Relaxed surfaces of Si3Sn2Zn5N10 (I-4)

Miller indices refer to the conventional cell with roughly a = 10.2 Å, c = 8.8 Å. A slab's termination, or an adsorbate's site, needn't be the most stable one. Unless it was free, the lattice is the bulk crystal's, which may come from another functional.

A (310) slab (80 N, 24 Si, 16 Sn and 40 Zn atoms), relaxed in r2SCAN+rVV10 with the first 77 atoms held:
160
Lattice="8.8009 0 0 -4.4004 16.0693 0 0 0 25.9375" pbc="T T F"
N -1.188 4.798 10.412
N -1.232 11.221 10.426
N 3.175 14.41 10.425
Zn -0.015 3.176 10.535
Zn 4.416 6.472 10.541
Zn 4.385 0.038 10.622
Sn 4.396 3.24 10.559
Sn 0.004 6.447 10.605
Zn 0 9.642 10.578
Si 4.4 9.642 10.578
Sn 0.004 12.836 10.552
Zn 4.416 12.812 10.616
Sn 4.396 16.043 10.598
N 3.175 4.873 10.732
N -1.232 8.062 10.731
N -1.188 14.485 10.745
N 7.542 1.572 10.803
N 3.361 11.064 10.774
N 5.439 9.446 12.001
N 1.225 3.367 12.133
Si 6.534 8.06 12.132
Zn 2.271 1.59 12.209
Si 6.534 1.582 12.239
N 5.588 3.047 12.208
Si 2.2 4.821 12.185
Zn 6.601 4.821 12.185
N 1.225 6.275 12.238
N 5.588 6.594 12.163
Zn 2.271 8.051 12.162
N 1.232 9.794 12.158
Zn -2.271 11.225 12.169
Si 2.267 11.195 12.16
N 1.259 12.631 12.151
N -3.141 13.08 12.22
Si -2.134 14.516 12.211
Zn 2.13 14.486 12.202
N -3.169 15.917 12.213
N 5.439 0.195 12.37
N 7.569 1.58 13.64
N 3.175 4.769 13.639
N -1.259 8.069 13.568
N 3.213 11.226 13.626
N -1.039 14.647 13.597
Zn 4.385 9.604 13.748
Zn 0 0 13.792
Si 4.4 0 13.792
Sn 0.004 3.195 13.766
Zn 4.416 3.17 13.83
Sn 4.396 6.402 13.812
Zn -0.015 6.466 13.836
Sn -0.004 9.668 13.773
Zn 0.015 12.899 13.754
Sn 4.404 12.875 13.819
N -1.225 11.301 13.945
N 3.169 14.49 13.945
N 3.361 1.423 13.988
N -1.188 4.844 13.959
N 3.141 8 14.017
N 1.039 15.874 15.215
N 5.626 9.795 15.347
Si 2.134 14.488 15.346
N 1.232 0.153 15.372
Si 2.267 1.554 15.374
Zn 6.53 1.584 15.382
N 1.259 2.989 15.365
N 5.659 3.438 15.434
Zn 2.13 4.844 15.416
Si 6.667 4.874 15.424
N 5.632 6.275 15.426
Zn -2.13 8.018 15.423
N 1.188 9.475 15.422
Si -2.2 11.249 15.399
Zn 2.2 11.249 15.399
N 1.188 13.022 15.376
Zn -2.13 14.479 15.376
Si 2.134 8.01 15.453
N -3.175 12.702 15.452
N 3.143 4.743 7.053
N 3.19 11.2 7.057
N -1.285 14.325 7.099
N -1.277 7.869 7.157
N 7.774 1.793 7.26
Sn 4.242 6.33 7.392
Sn 4.254 12.812 7.402
Sn -0.202 15.925 7.447
Zn 8.591 0.118 7.495
N 3.215 1.583 7.518
Zn 4.196 3.225 7.463
Zn -0.147 6.381 7.535
N 3.243 8.044 7.529
Sn -0.196 9.487 7.454
Zn -0.251 12.789 7.511
N 3.23 14.527 7.534
Zn 4.216 9.693 7.555
N -1.289 11.157 7.581
Si -0.213 3.132 7.735
N -0.966 4.631 7.663
N 1.148 3.041 8.795
N 1.206 0.154 8.941
Si 2.185 1.593 8.898
Zn 6.591 1.608 8.906
N 5.608 3.379 8.908
Zn 2.173 4.822 8.864
Si 6.658 4.771 8.933
N 5.669 6.222 8.882
N 1.245 9.498 8.929
Zn 2.271 11.233 8.915
N 1.23 12.99 8.894
Zn -2.221 14.445 8.934
Si 2.219 14.447 8.936
N 1.271 6.642 8.985
Zn 6.523 8.047 8.951
Si 2.284 8.077 8.962
Si -2.263 11.198 9.01
N -3.194 12.686 8.96
N 1.219 15.895 8.952
N 5.454 9.814 9.166
N 3.152 1.63 10.374
N 3.347 8.223 10.392
N 1.04 6.621 15.564
N 3.219 1.601 16.842
N -1.02 4.988 16.78
N -1.19 11.183 16.82
N 3.143 14.471 16.781
N 3.175 7.987 16.859
Si -0.014 6.408 16.982
Sn 4.406 9.592 17.027
Sn -0.019 12.823 17.046
Sn 4.38 16.064 17.008
Zn 4.425 0.032 17.068
Zn 0.029 3.268 17.065
Sn 4.39 3.25 17.074
Zn 0.003 9.602 17.12
Zn 4.389 12.897 17.138
N 7.647 1.674 17.16
N 3.202 4.888 17.231
Zn 4.428 6.449 17.161
N -1.004 7.85 17.189
N 3.257 11.263 17.242
N -1.145 14.5 17.24
Si 6.404 1.591 18.34
Si 1.86 4.792 18.289
Si 6.485 7.906 18.315
N 1.001 6.237 18.376
Zn 1.859 8.003 18.438
Si 1.976 11.181 18.385
Si -2.426 14.417 18.373
Zn 1.97 1.621 18.488
Zn 6.536 4.846 18.463
Zn -2.406 11.243 18.498
Zn 1.963 14.473 18.492
N 5.71 3.088 18.646
N 5.77 9.407 18.556
N -3.183 15.896 18.642
N 5.675 0.16 18.676
N 1.218 3.349 18.724
N 5.698 6.527 18.729
N 1.231 9.764 18.744
N 1.248 12.674 18.66
N -3.137 12.979 18.731

A (100) slab (40 N, 12 Si, 8 Sn and 20 Zn atoms), relaxed in r2SCAN+rVV10:
80
Lattice="8.8009 0 0 0 10.1631 0 0 0 27.5257" pbc="T T F"
N 5.549 9.882 7.619
Zn 6.613 8.358 7.7
Si 6.392 1.03 8.299
N 5.692 2.481 8.506
N 7.592 7.307 8.812
N 7.907 0.558 8.985
Sn 4.239 9.173 9.146
Zn 6.204 4.084 9.34
Zn 8.702 8.83 9.285
N 3.195 0.559 9.86
Zn 4.252 2.223 9.895
N 5.465 5.702 10.021
Si 6.561 7.003 10.18
Sn 8.699 1.882 10.274
N 5.583 8.463 10.598
N 1.194 8.921 10.668
N 7.628 3.514 10.807
N 3.489 3.741 10.784
Si 2.215 0.03 11.174
Si 4.42 5.087 11.279
Zn 6.464 10.049 11.34
Zn 8.68 5.051 11.424
N 7.636 6.673 11.549
N 1.259 1.444 11.675
N 5.666 1.664 11.676
N 3.461 6.322 12.009
Si 6.583 3.061 12.202
Zn 2.31 3.152 12.193
Zn 4.368 8.049 12.204
Sn 0.131 8.113 12.196
N 5.563 4.433 12.569
N 3.171 9.679 12.559
N 1.221 4.745 12.815
N 7.66 9.62 12.842
Sn 4.406 1.028 13.182
Si 2.319 6.058 13.244
Zn 6.581 6.1 13.226
Zn 0.037 1.027 13.321
N 7.598 2.61 13.55
N 1.3 7.412 13.712
N 5.701 7.832 13.814
N 3.197 2.471 13.975
Zn 4.437 4.055 14.205
Sn 0.006 4.053 14.343
Zn 2.181 9.144 14.3
Si 6.72 9.187 14.282
N 5.622 0.337 14.71
N 3.259 5.624 14.684
N 1.162 0.648 14.957
N 7.571 5.566 14.966
Zn 6.71 1.929 15.332
Si 2.182 2.021 15.324
Sn 4.532 7.132 15.329
Zn 8.769 7.195 15.321
N 7.861 8.923 15.517
N 1.266 3.417 15.849
N 5.66 3.637 15.85
N 3.235 8.572 15.977
Zn 4.279 0.031 16.102
Zn 2.063 5.195 16.186
Si 0.02 10.158 16.247
Si 6.615 5.052 16.351
N 7.89 1.341 16.742
N 3.228 1.567 16.719
N 5.594 6.323 16.858
N 1.183 6.782 16.927
Sn 4.298 3.2 17.251
Si 2.161 8.242 17.346
N 1.065 9.543 17.504
Zn 8.653 2.859 17.63
N 7.596 4.523 17.666
Zn 1.804 0.997 18.186
Zn 4.302 6.415 18.24
Sn 8.639 6.072 18.38
N 3.506 4.524 18.541
N 3.191 7.938 18.714
N 1.291 2.6 19.02
Si 1.992 4.051 19.227
Zn 2.213 6.887 19.825
N 1.148 5.363 19.907

A (310) slab (80 N, 24 Si, 16 Sn and 40 Zn atoms), relaxed in r2SCAN+rVV10 with the first 60 atoms held:
160
Lattice="8.8009 0 0 -4.4004 16.0693 0 0 0 27.0045" pbc="T T F"
N -1.259 4.855 11.79
N 3.213 8.012 11.847
N -1.039 11.433 11.819
N 3.175 1.555 11.861
N 3.169 14.435 11.861
Sn 4.396 3.188 12.033
Zn 4.385 6.39 11.97
Sn -0.004 6.454 11.995
Zn 0.015 9.685 11.976
Sn 4.404 9.661 12.04
Si 0 12.855 12.014
Zn 4.4 12.855 12.014
Sn 4.404 16.05 11.988
Zn -0.015 3.252 12.058
Zn 0.015 16.026 12.052
N 7.613 1.63 12.181
N 3.141 4.786 12.239
N -1.225 8.087 12.167
N 3.169 11.276 12.167
N -1.039 14.278 12.21
N 1.039 12.66 13.437
Zn 2.13 1.63 13.638
Si 6.667 1.66 13.646
N 5.632 3.061 13.648
Zn 6.671 4.804 13.644
N 1.188 6.261 13.644
N 5.626 6.581 13.569
Si -2.2 8.035 13.621
Zn 2.2 8.035 13.621
N 1.188 9.808 13.598
Zn -2.13 11.265 13.598
Si 2.134 11.274 13.568
N -3.169 13.008 13.594
Si -2.134 14.409 13.596
Zn 2.13 14.439 13.604
N -3.141 15.845 13.586
N 5.659 0.225 13.656
Si 2.134 4.796 13.674
N 5.626 9.488 13.673
N 1.039 3.409 13.805
N 7.762 1.791 15.033
N 3.141 11.283 15.003
N 3.169 4.794 15.075
N -1.225 7.982 15.075
N -1.188 14.44 15.061
Zn 0.015 0.044 15.19
Si 0 3.214 15.228
Zn 4.4 3.214 15.228
Sn 4.404 6.408 15.202
Sn -0.004 9.615 15.247
Zn -0.015 12.818 15.184
Sn 4.396 12.882 15.209
Sn 4.404 0.019 15.254
Zn 0.015 6.384 15.266
Zn 4.385 9.68 15.272
N 3.169 1.634 15.381
N -1.039 4.636 15.423
N 3.213 8.057 15.395
N 3.175 14.515 15.381
N -1.259 11.214 15.453
N 5.638 0.165 7.128
N 5.641 3.073 7.087
N 1.294 6.335 7.068
N 5.61 9.523 7.082
N 1.246 12.682 7.13
N 1.363 3.46 7.199
N 1.297 9.762 7.155
N -3.197 13.099 7.152
Zn 2.207 1.725 7.301
Zn -2.454 11.272 7.297
Zn 1.934 14.427 7.318
Si 6.386 1.647 7.409
Zn 6.242 4.859 7.372
N 5.375 6.62 7.43
Zn 2.14 8.013 7.362
Si 2.085 4.965 7.49
Si 6.235 8.07 7.517
Si 1.986 11.257 7.474
Si -2.541 14.617 7.545
N 7.721 1.529 8.486
N 3.379 4.998 8.631
Zn 0.012 6.408 8.63
N -1.224 7.961 8.569
N 3.229 11.18 8.65
N -1.187 14.458 8.593
Sn -0.003 3.246 8.731
Zn 4.416 3.27 8.709
Sn -0.045 9.604 8.708
Zn 4.422 9.591 8.75
Zn -0.012 12.838 8.723
Zn 4.418 15.965 8.74
Sn 4.396 0.016 8.76
Si 4.373 6.444 8.838
Sn 4.358 12.861 8.79
N -1.226 4.852 8.933
N -1.201 11.266 8.949
N 3.217 1.657 8.997
N 3.372 7.868 9.039
N 3.107 14.444 9.027
N 5.443 6.218 10.241
N 1.206 6.588 10.345
N 1.22 9.418 10.341
N 1.24 0.146 10.356
Si 2.192 1.612 10.427
Zn 6.598 1.602 10.443
N 1.192 3.046 10.413
N 5.603 3.365 10.365
Zn 2.212 4.834 10.449
Si 6.553 4.839 10.359
Si 2.248 7.991 10.398
Zn 6.527 7.998 10.43
N 5.664 9.856 10.426
Si -2.134 11.297 10.431
N -3.182 12.699 10.408
N 1.191 15.917 10.419
Zn 2.096 11.255 10.47
Zn -2.126 14.414 10.489
Si 2.121 14.436 10.478
N 1.03 13.05 10.578
N 1.045 3.034 16.64
N 1.212 0.156 16.844
Si 2.131 1.656 16.801
N 5.669 6.256 16.822
Zn 6.661 1.657 16.901
N 5.667 3.405 16.875
Zn 2.069 4.839 16.879
Si 6.718 4.845 16.872
N 1.223 6.642 16.904
Zn -2.175 8.008 16.909
Si 2.231 8.045 16.859
N 1.194 9.46 16.896
Si -2.233 11.214 16.921
Zn 2.166 11.227 16.917
N -3.19 12.674 16.874
N 1.213 13.018 16.855
Zn -2.215 14.456 16.896
Si 2.209 14.475 16.876
N 1.231 15.939 16.907
N 5.523 9.781 17.008
N 3.402 8.214 18.135
Si 4.146 9.706 18.055
N 3.133 1.673 18.211
Zn -0.375 9.337 18.211
Zn 4.133 0.016 18.297
Zn -0.217 3.29 18.284
Sn 4.206 3.365 18.335
N -1.116 4.981 18.267
Zn 4.253 6.477 18.31
N -1.182 11.114 18.299
Zn 4.181 12.746 18.312
N 3.235 14.416 18.266
Sn 8.637 0.083 18.391
Sn -0.203 12.877 18.376
N 3.373 11.067 18.541
N 3.118 4.971 18.635
N 7.607 1.718 18.73
Sn 0.02 6.656 18.702
N -1.251 14.512 18.704
N 5.504 6.709 20.279
N 5.86 6.623 21.31

A (312) slab (80 N, 24 Si, 16 Sn and 40 Zn atoms), relaxed in r2SCAN+rVV10 with the first 60 atoms held:
160
Lattice="8.4267 0 0 0.765 20.7825 0 0 0 24.6501" pbc="T T F"
Zn 0.702 8.319 10.515
Si 6.698 10.347 10.488
Zn 1.188 11.4 10.526
Zn 7.798 16.617 10.542
Zn 8.284 19.644 10.549
Sn 5.071 0.972 10.552
Si 8.044 2.034 10.57
Zn 2.659 3.078 10.597
Zn 5.552 4.09 10.631
Sn 8.553 5.149 10.552
Si 3.157 6.126 10.63
Zn 6.129 7.229 10.57
Sn 3.7 9.304 10.594
Zn 4.213 12.425 10.57
Sn 7.19 13.492 10.584
Si 1.798 14.584 10.574
Zn 4.722 15.578 10.61
Si 2.298 17.621 10.57
Si 5.201 18.642 10.589
Zn 2.801 20.673 10.593
N 6.727 10.367 12.242
N 8.05 2.121 12.319
N 1.79 14.579 12.316
N 2.149 17.747 12.332
N 5.289 18.699 12.331
N 3.214 5.991 12.395
N 1.296 11.232 12.549
N 2.25 0.222 12.605
N 4.931 1.104 12.587
N 2.895 3.112 12.63
N 8.351 5.228 12.583
N 6.205 7.083 12.573
N 0.892 8.426 12.567
N 3.553 9.398 12.633
N 4.378 12.584 12.6
N 7.064 13.539 12.617
N 4.889 15.36 12.639
N 7.923 16.759 12.563
N 8.384 19.572 12.55
N 5.533 4.327 12.711
Zn 0.904 3.515 13.138
Zn 1.39 6.542 13.144
Sn 7.369 8.652 13.148
Sn 2.425 12.83 13.147
Zn 3 16 13.111
Si 8.996 18.028 13.084
Zn 3.486 19.081 13.121
Sn 0.297 0.39 13.179
Si 3.331 1.483 13.17
Zn 6.255 2.477 13.205
Si 3.831 4.519 13.166
Si 6.733 5.54 13.185
Zn 4.334 7.572 13.188
Si 1.915 9.714 13.166
Zn 4.957 10.758 13.192
Zn 7.85 11.771 13.226
Si 5.455 13.807 13.225
Zn 8.427 14.91 13.166
Sn 5.998 16.985 13.189
Zn 6.511 20.106 13.166
N 0.649 3.319 7.305
N 3.737 4.09 7.348
N 6.828 5.66 7.411
N 2.305 12.422 7.376
N 3.34 1.271 7.513
N 5.964 2.269 7.503
N 1.07 6.455 7.516
N 4.455 10.504 7.504
N 7.733 11.364 7.473
N 5.489 13.785 7.509
N 5.84 16.59 7.451
N 8.911 17.946 7.535
N 3.154 18.801 7.487
N 7.475 8.522 7.581
Zn 8.844 12.93 7.573
N 8.122 14.711 7.581
N 0.987 20.697 7.553
Zn 7.273 3.701 7.705
Zn 1.896 4.732 7.651
N 1.667 9.721 7.71
Zn 5.898 11.856 7.706
Zn 7.001 0.772 7.925
Sn 1.384 1.562 7.897
Zn 5.714 9.185 7.904
Sn 6.961 18.245 7.858
Si 4.343 2.574 7.95
Sn 4.96 5.508 7.985
Si 7.894 6.895 7.98
Si 8.425 9.912 8.046
Si 2.862 10.896 8.005
Sn 3.588 13.789 7.969
Si 6.495 15.088 8.006
Zn 4.18 17.341 8.005
Zn 4.315 20.232 7.966
Zn 2.092 7.911 8.097
Zn 0.742 16.157 8.109
Si 1.58 19.168 8.055
N 4.401 2.695 9.736
N 7.911 6.899 9.761
N 2.995 11.043 9.804
N 6.51 15.237 9.819
N 8.283 10.049 9.851
N 1.672 19.08 9.873
N 7.022 0.726 10.044
N 1.245 1.697 10.044
N 7.405 3.554 10.01
N 2.087 4.913 10.041
N 4.767 5.885 10.004
N 5.633 9.077 9.993
N 6.067 11.897 10.022
N 3.395 14.234 9.994
N 6.815 18.341 9.989
N 4.677 20.176 9.994
N 2.605 7.689 10.054
N 0.724 13.323 10.131
N 1.362 16.213 10.056
N 4.004 17.419 10.182
N 3.349 1.457 14.923
N 3.702 4.597 14.855
N 1.925 9.762 14.94
N 9.021 18.042 14.858
N 6.773 5.563 14.957
N 5.559 13.742 15.045
N 3.84 19.077 15.04
N 4.613 7.841 15.051
N 3.196 16.069 15.081
N 1.439 6.656 15.174
N 5.289 10.898 15.165
N 6.705 20.352 15.324
N 0.272 0.496 15.351
N 6.498 2.411 15.372
Zn 4.586 2.922 15.381
N 7.126 8.852 15.409
Si 6.241 12.209 15.386
N 2.291 12.887 15.382
N 5.782 17.108 15.44
Si 7.023 0.832 15.496
Zn 1.6 2.07 15.533
N 1.097 3.892 15.536
Zn 7.988 7.014 15.473
Zn 3.68 14.283 15.496
N 8.542 14.892 15.515
Zn 7.208 18.509 15.489
Zn 8.589 10.074 15.558
N 7.922 12.073 15.605
Si 0.667 13.307 15.606
Zn 6.641 15.377 15.626
Si 2.282 5.197 15.747
Si 3.992 17.51 15.741
Zn 1.93 19.412 15.712
Zn 4.975 5.953 15.764
Si 5.365 9.181 15.787
Zn 3.224 10.916 15.902
Sn 1.418 16.546 16.089
Sn 2.87 7.94 16.19
Sn 4.717 20.654 16.234
Sn 7.552 4.127 16.37
N 3.276 5.996 16.962
N 4.132 9.525 17.009
N 2.752 17.868 16.993

A (312) slab (80 N, 24 Si, 16 Sn and 40 Zn atoms), relaxed in r2SCAN+rVV10 with the first 60 atoms held:
160
Lattice="8.4267 0 0 0.765 20.7825 0 0 0 24.6501" pbc="T T F"
Zn 0.702 8.319 10.515
Si 6.698 10.347 10.488
Zn 1.188 11.4 10.526
Zn 7.798 16.617 10.542
Zn 8.284 19.644 10.549
Sn 5.071 0.972 10.552
Si 8.044 2.034 10.57
Zn 2.659 3.078 10.597
Zn 5.552 4.09 10.631
Sn 8.553 5.149 10.552
Si 3.157 6.126 10.63
Zn 6.129 7.229 10.57
Sn 3.7 9.304 10.594
Zn 4.213 12.425 10.57
Sn 7.19 13.492 10.584
Si 1.798 14.584 10.574
Zn 4.722 15.578 10.61
Si 2.298 17.621 10.57
Si 5.201 18.642 10.589
Zn 2.801 20.673 10.593
N 6.727 10.367 12.242
N 8.05 2.121 12.319
N 1.79 14.579 12.316
N 2.149 17.747 12.332
N 5.289 18.699 12.331
N 3.214 5.991 12.395
N 1.296 11.232 12.549
N 2.25 0.222 12.605
N 4.931 1.104 12.587
N 2.895 3.112 12.63
N 8.351 5.228 12.583
N 6.205 7.083 12.573
N 0.892 8.426 12.567
N 3.553 9.398 12.633
N 4.378 12.584 12.6
N 7.064 13.539 12.617
N 4.889 15.36 12.639
N 7.923 16.759 12.563
N 8.384 19.572 12.55
N 5.533 4.327 12.711
Zn 0.904 3.515 13.138
Zn 1.39 6.542 13.144
Sn 7.369 8.652 13.148
Sn 2.425 12.83 13.147
Zn 3 16 13.111
Si 8.996 18.028 13.084
Zn 3.486 19.081 13.121
Sn 0.297 0.39 13.179
Si 3.331 1.483 13.17
Zn 6.255 2.477 13.205
Si 3.831 4.519 13.166
Si 6.733 5.54 13.185
Zn 4.334 7.572 13.188
Si 1.915 9.714 13.166
Zn 4.957 10.758 13.192
Zn 7.85 11.771 13.226
Si 5.455 13.807 13.225
Zn 8.427 14.91 13.166
Sn 5.998 16.985 13.189
Zn 6.511 20.106 13.166
N 0.67 3.327 7.37
N 3.742 4.094 7.359
N 6.846 5.658 7.413
N 2.309 12.434 7.38
N 3.356 1.266 7.515
N 5.976 2.27 7.523
N 1.083 6.459 7.532
N 4.463 10.524 7.51
N 7.739 11.376 7.49
N 5.497 13.809 7.505
N 5.867 16.63 7.49
N 3.159 18.813 7.528
N 7.482 8.527 7.58
Zn 8.85 12.943 7.601
N 8.122 14.721 7.595
N 8.876 17.976 7.574
N 0.996 20.705 7.561
Zn 7.286 3.693 7.742
N 1.672 9.731 7.708
Zn 5.906 11.88 7.728
Zn 1.914 4.738 7.757
Sn 6.909 18.397 7.824
Zn 6.968 0.72 7.909
Sn 1.401 1.547 7.902
Zn 5.721 9.196 7.891
Zn 4.417 20.214 7.935
Si 4.35 2.575 7.952
Sn 4.975 5.51 7.98
Si 7.903 6.901 7.982
Si 8.428 9.917 8.046
Si 2.866 10.906 8.005
Sn 3.597 13.8 7.967
Si 6.492 15.122 8.015
Zn 4.192 17.345 8.012
Zn 2.098 7.924 8.094
Zn 0.71 16.199 8.106
Si 1.57 19.171 8.064
N 4.401 2.697 9.74
N 7.914 6.899 9.766
N 2.996 11.043 9.805
N 6.513 15.236 9.825
N 8.285 10.049 9.854
N 1.679 19.086 9.876
N 7.023 0.728 10.049
N 1.247 1.701 10.048
N 7.404 3.557 10.005
N 2.087 4.911 10.03
N 4.766 5.884 10.002
N 5.632 9.077 9.998
N 6.067 11.896 10.02
N 3.396 14.231 9.994
N 6.815 18.335 10.002
N 4.669 20.179 10.001
N 2.604 7.688 10.056
N 0.724 13.321 10.125
N 1.362 16.212 10.061
N 4.002 17.418 10.184
N 3.348 1.459 14.923
N 3.703 4.6 14.855
N 1.924 9.76 14.941
N 9.025 18.044 14.86
N 6.773 5.563 14.956
N 5.557 13.742 15.046
N 3.842 19.081 15.039
N 4.612 7.842 15.05
N 3.19 16.074 15.085
N 1.438 6.656 15.172
N 5.287 10.898 15.165
N 6.705 20.352 15.326
N 0.271 0.5 15.351
N 6.498 2.413 15.372
Zn 4.586 2.922 15.382
N 7.124 8.851 15.407
Si 6.238 12.21 15.384
N 2.291 12.883 15.381
N 5.783 17.108 15.438
Si 7.022 0.833 15.497
Zn 1.598 2.069 15.533
N 1.095 3.891 15.531
Zn 7.987 7.015 15.473
Zn 3.675 14.288 15.495
N 8.543 14.888 15.489
Zn 7.212 18.508 15.488
Zn 8.586 10.075 15.558
N 7.92 12.069 15.601
Si 0.664 13.306 15.591
Zn 6.647 15.379 15.621
Si 2.279 5.196 15.743
Si 3.996 17.51 15.739
Zn 1.93 19.413 15.707
Zn 4.975 5.955 15.76
Si 5.362 9.182 15.787
Zn 3.22 10.92 15.902
Sn 1.415 16.552 16.11
Sn 2.867 7.943 16.186
Sn 4.718 20.655 16.234
Sn 7.553 4.126 16.371
N 3.274 5.996 16.96
N 4.128 9.525 17.008
N 2.767 17.885 16.991

A (101) slab (40 N, 12 Si, 8 Sn and 20 Zn atoms), relaxed in r2SCAN+rVV10 with the first 29 atoms held:
80
Lattice="8.4267 0 0 -2.2979 8.1073 0 0 0 27.2091" pbc="T T F"
Si 6.894 1.159 11.166
Zn 6.317 6.712 11.46
N 1.458 3.15 11.71
Zn -0.345 4.016 11.857
N 2.987 0.797 12.009
Si 1.37 1.462 12.141
N 2.845 6.337 12.416
N 4.553 3.604 12.488
Sn 0.892 6.931 12.5
N 6.277 0.829 12.794
Zn 2.68 4.344 12.829
Zn 4.453 1.702 13.115
N 5.531 6.62 13.329
Si 3.922 7.279 13.416
N 0.841 1.304 13.793
N -0.816 4.055 13.849
Sn 5.657 4.654 13.85
Zn 7.397 2.031 14.091
N 0.257 6.62 14.411
Zn -1.533 7.529 14.492
N 1.865 4.284 14.701
Si 0.265 4.949 14.902
N 3.955 1.672 15.085
Sn 2.006 2.293 15.14
N 3.356 7.148 15.071
Zn 1.467 7.78 15.554
N 4.984 4.311 15.752
Zn 3.19 5.261 15.846
N 6.616 2.007 16
Sn 3.136 0.397 7.212
N 4.411 4.71 7.327
N 2.756 7.727 7.423
Zn 2.942 5.842 7.671
N 6.467 2.011 7.821
Zn 4.906 3.027 7.95
Zn -0.47 3.177 8.161
N 5.591 7.718 8.15
Si 6.359 0.368 8.294
N 1.253 2.3 8.391
N -0.598 5.129 8.362
Sn 5.882 5.739 8.379
N 0.331 7.762 9.104
Zn 0.802 0.572 9.198
N 2.012 5.467 9.394
Si 0.353 6.054 9.465
N 4.132 2.801 9.788
Sn 2.17 3.442 9.772
N 5.924 0.253 10.019
Zn 3.954 0.81 10.198
N 5.243 5.366 10.371
Zn 3.479 6.367 10.513
N 6.744 2.867 10.902
Si 5.227 3.683 10.863
N 0.165 0.645 11.137
N -0.231 5.906 11.136
Si 4.967 2.612 16.191
Sn 6.807 0.037 16.43
N -2.032 7.405 16.446
N -0.159 4.872 16.617
Zn 6.273 5.407 16.868
N 1.321 1.876 17.023
Zn -0.454 2.926 17.163
N 0.619 7.513 17.425
Si 1.32 0.203 17.558
N 4.398 2.448 17.837
N 2.472 5.318 17.783
Si 0.768 5.802 17.817
Zn 4.275 0.547 18.218
Zn 2.514 2.992 18.269
N 3.762 7.81 18.437
Si 3.782 6.104 18.496
N 5.229 5.337 18.822
N 0.772 0.083 19.154
N 7.323 2.852 19.196
Zn 7.545 0.938 19.299
N 0.098 5.411 19.355
Zn -1.602 6.34 19.48
Sn 5.236 3.314 19.66
Si 0.258 3.761 19.669
N 1.718 3.085 20.012
